Relaxed structures: R-3m NaErS2(0001) on P4/nmm PbClF(001)

6 cells of NaErS2(0001) on 5 of PbClF(001), with [11-20] along [100]; the film is strained by +4.4% and +0.5% in the plane and −1.9% along its normal. The learned potential PET-MAD placed the film on the substrate, for up to three pairs of terminations. DFT then relaxed up to 6 Å on each side of the interface, with the rest of the substrate held and the rest of the film rigid, and the same atoms of each slab alone.

The interface (30 Cl, 18 Er, 30 F, 18 Na, 30 Pb and 36 S atoms), relaxed in r2SCAN+rVV10:
162
Lattice="4.0876 0 0 0 20.4379 0 0 0 56" pbc="T T F"
Cl 2.05 0.005 7.548
Cl 2.05 4.093 7.548
Cl 2.05 8.18 7.548
Cl 2.05 12.268 7.548
Cl 2.05 16.355 7.548
Pb 4.081 2.035 8.634
Pb 4.081 6.123 8.634
Pb 4.081 10.211 8.634
Pb 4.081 14.298 8.634
Pb 4.081 18.386 8.634
F 0.001 0.006 10.13
F 2.046 2.047 10.127
F 0.001 4.093 10.13
F 2.046 6.135 10.127
F 0.001 8.181 10.13
F 2.046 10.223 10.127
F 0.001 12.268 10.13
F 2.046 14.31 10.127
F 0.001 16.356 10.13
F 2.046 18.398 10.127
Pb 2.044 0.002 11.612
Pb 2.044 4.089 11.612
Pb 2.044 8.177 11.612
Pb 2.044 12.264 11.612
Pb 2.044 16.352 11.612
Cl 0 2.044 12.679
Cl 0 6.131 12.679
Cl 0 10.219 12.679
Cl 0 14.306 12.679
Cl 0 18.394 12.679
Cl 2.044 0 14.82
Cl 2.044 4.088 14.82
Cl 2.044 8.175 14.82
Cl 2.044 12.263 14.82
Cl 2.044 16.35 14.82
Pb 0 2.044 15.866
Pb 0 6.131 15.866
Pb 0 10.219 15.866
Pb 0 14.306 15.866
Pb 0 18.394 15.866
F 0 0 17.347
F 2.044 2.044 17.347
F 0 4.088 17.347
F 2.044 6.131 17.347
F 0 8.175 17.347
F 2.044 10.219 17.347
F 0 12.263 17.347
F 2.044 14.306 17.347
F 0 16.35 17.347
F 2.044 18.394 17.347
Pb 2.044 0 18.828
Pb 2.044 4.088 18.828
Pb 2.044 8.175 18.828
Pb 2.044 12.263 18.828
Pb 2.044 16.35 18.828
Cl 0 2.044 19.873
Cl 0 6.131 19.873
Cl 0 10.219 19.873
Cl 0 14.306 19.873
Cl 0 18.394 19.873
Cl 2.044 0 22.014
Cl 2.044 4.088 22.014
Cl 2.044 8.175 22.014
Cl 2.044 12.263 22.014
Cl 2.044 16.35 22.014
Pb 4.087 10.23 23.046
Pb 4.087 18.401 23.025
Pb 4.087 2.056 23.128
Pb 4.087 6.108 23.055
Pb 4.087 14.299 23.111
F 4.086 8.167 24.493
F 2.043 10.245 24.538
F 0 16.358 24.541
F 2.043 18.391 24.527
F 0 20.435 24.534
F 2.043 2.078 24.578
F 0 4.106 24.615
F 2.044 6.095 24.551
F 4.086 12.246 24.591
F 2.043 14.286 24.57
Pb 2.042 8.175 25.96
Pb 2.043 16.407 26.012
Pb 2.042 20.385 26.026
Pb 2.044 4.131 26.097
Pb 2.042 12.214 26.07
Cl 4.086 14.322 27.043
Cl 4.087 2.015 27.058
Cl 4.086 6.222 27.135
Cl 4.086 10.127 27.099
Cl 4.087 18.413 27.071
Na 4.076 8.03 29.592
Na 4.075 1.224 29.652
Na 4.075 14.775 29.698
S 2.031 0.067 30.932
S 4.074 3.483 31.014
S 2.031 6.903 30.956
S 2.031 13.668 31.006
S 4.074 17.071 31.021
S 4.074 10.275 31.053
Er 4.074 5.745 32.43
Er 4.074 19.349 32.418
Er 2.03 2.387 32.457
Er 2.031 9.185 32.482
Er 4.074 12.525 32.478
Er 2.03 15.992 32.481
S 4.074 1.209 33.892
S 2.031 4.66 33.906
S 4.074 8.016 33.928
S 4.074 14.839 33.932
S 2.03 18.29 33.902
S 2.031 11.458 33.951
Na 2.031 0.097 35.685
Na 4.074 3.503 35.685
Na 2.031 6.91 35.685
Na 4.074 10.316 35.685
Na 2.031 13.722 35.685
Na 4.074 17.128 35.685
S 2.031 2.351 37.44
S 4.074 5.757 37.44
S 2.031 9.163 37.44
S 4.074 12.57 37.44
S 2.031 15.976 37.44
S 4.074 19.382 37.44
Er 4.076 1.232 38.895
Er 2.032 4.639 38.895
Er 4.076 8.045 38.895
Er 2.032 11.451 38.895
Er 4.076 14.858 38.895
Er 2.032 18.264 38.895
S 2.031 0.113 40.35
S 4.075 3.519 40.35
S 2.031 6.925 40.35
S 4.075 10.332 40.35
S 2.031 13.738 40.35
S 4.075 17.144 40.35
Na 2.031 2.368 42.106
Na 4.074 5.774 42.106
Na 2.031 9.18 42.106
Na 4.074 12.587 42.106
Na 2.031 15.993 42.106
Na 4.074 19.399 42.106
S 4.074 1.258 43.876
S 2.03 4.615 43.874
S 4.074 8.071 43.876
S 2.03 11.428 43.874
S 4.074 14.884 43.876
S 2.03 18.24 43.874
Er 2.03 0.092 45.337
Er 2.03 6.905 45.337
Er 2.03 13.718 45.337
Er 4.074 3.545 45.391
Er 4.074 10.357 45.391
Er 4.074 17.17 45.391
S 4.076 5.823 46.826
S 4.076 12.635 46.826
S 4.076 19.448 46.826
S 2.03 2.386 46.894
S 2.03 9.199 46.894
S 2.03 16.011 46.894
Na 4.074 1.265 48.224
Na 4.074 8.078 48.224
Na 4.074 14.89 48.224

The strained slab of R-3m NaErS2(0001) alone (18 Er, 18 Na and 36 S atoms), relaxed in r2SCAN+rVV10:
72
Lattice="4.0876 0 0 0 20.4379 0 0 0 32" pbc="T T F"
Na 4.07 1.209 6.734
Na 4.07 8.021 6.735
Na 4.071 14.834 6.735
S 2.027 0.083 8.062
S 4.071 3.468 8.125
S 2.027 6.895 8.062
S 4.071 10.28 8.126
S 2.027 13.708 8.062
S 4.071 17.093 8.125
Er 4.071 5.735 9.538
Er 4.071 12.548 9.538
Er 4.071 19.36 9.537
Er 2.027 2.382 9.576
Er 2.027 9.195 9.576
Er 2.027 16.008 9.576
S 4.071 1.216 11.017
S 2.027 4.667 11.015
S 4.071 8.028 11.017
S 2.027 11.48 11.015
S 4.071 14.841 11.017
S 2.027 18.293 11.015
Na 2.028 0.106 12.788
Na 4.072 3.512 12.788
Na 2.028 6.919 12.788
Na 4.072 10.325 12.788
Na 2.028 13.731 12.788
Na 4.072 17.137 12.788
S 2.028 2.36 14.543
S 4.072 5.766 14.543
S 2.028 9.172 14.543
S 4.072 12.579 14.543
S 2.028 15.985 14.543
S 4.072 19.391 14.543
Er 4.074 1.242 15.998
Er 2.03 4.648 15.998
Er 4.074 8.054 15.998
Er 2.03 11.46 15.998
Er 4.074 14.867 15.998
Er 2.03 18.273 15.998
S 2.029 0.122 17.454
S 4.072 3.528 17.454
S 2.029 6.934 17.454
S 4.072 10.341 17.454
S 2.029 13.747 17.454
S 4.072 17.153 17.454
Na 2.028 2.377 19.209
Na 4.072 5.783 19.209
Na 2.028 9.189 19.209
Na 4.072 12.596 19.209
Na 2.028 16.002 19.209
Na 4.072 19.408 19.209
S 4.072 1.267 20.979
S 2.027 4.624 20.978
S 4.072 8.08 20.979
S 2.027 11.437 20.978
S 4.072 14.893 20.979
S 2.027 18.25 20.978
Er 2.027 0.101 22.44
Er 2.027 6.914 22.44
Er 2.027 13.727 22.44
Er 4.071 3.554 22.494
Er 4.071 10.367 22.494
Er 4.071 17.179 22.494
S 4.073 5.832 23.929
S 4.073 12.645 23.929
S 4.073 19.457 23.929
S 2.028 2.395 23.997
S 2.028 9.208 23.997
S 2.028 16.02 23.997
Na 4.072 1.274 25.328
Na 4.072 8.087 25.328
Na 4.072 14.9 25.328
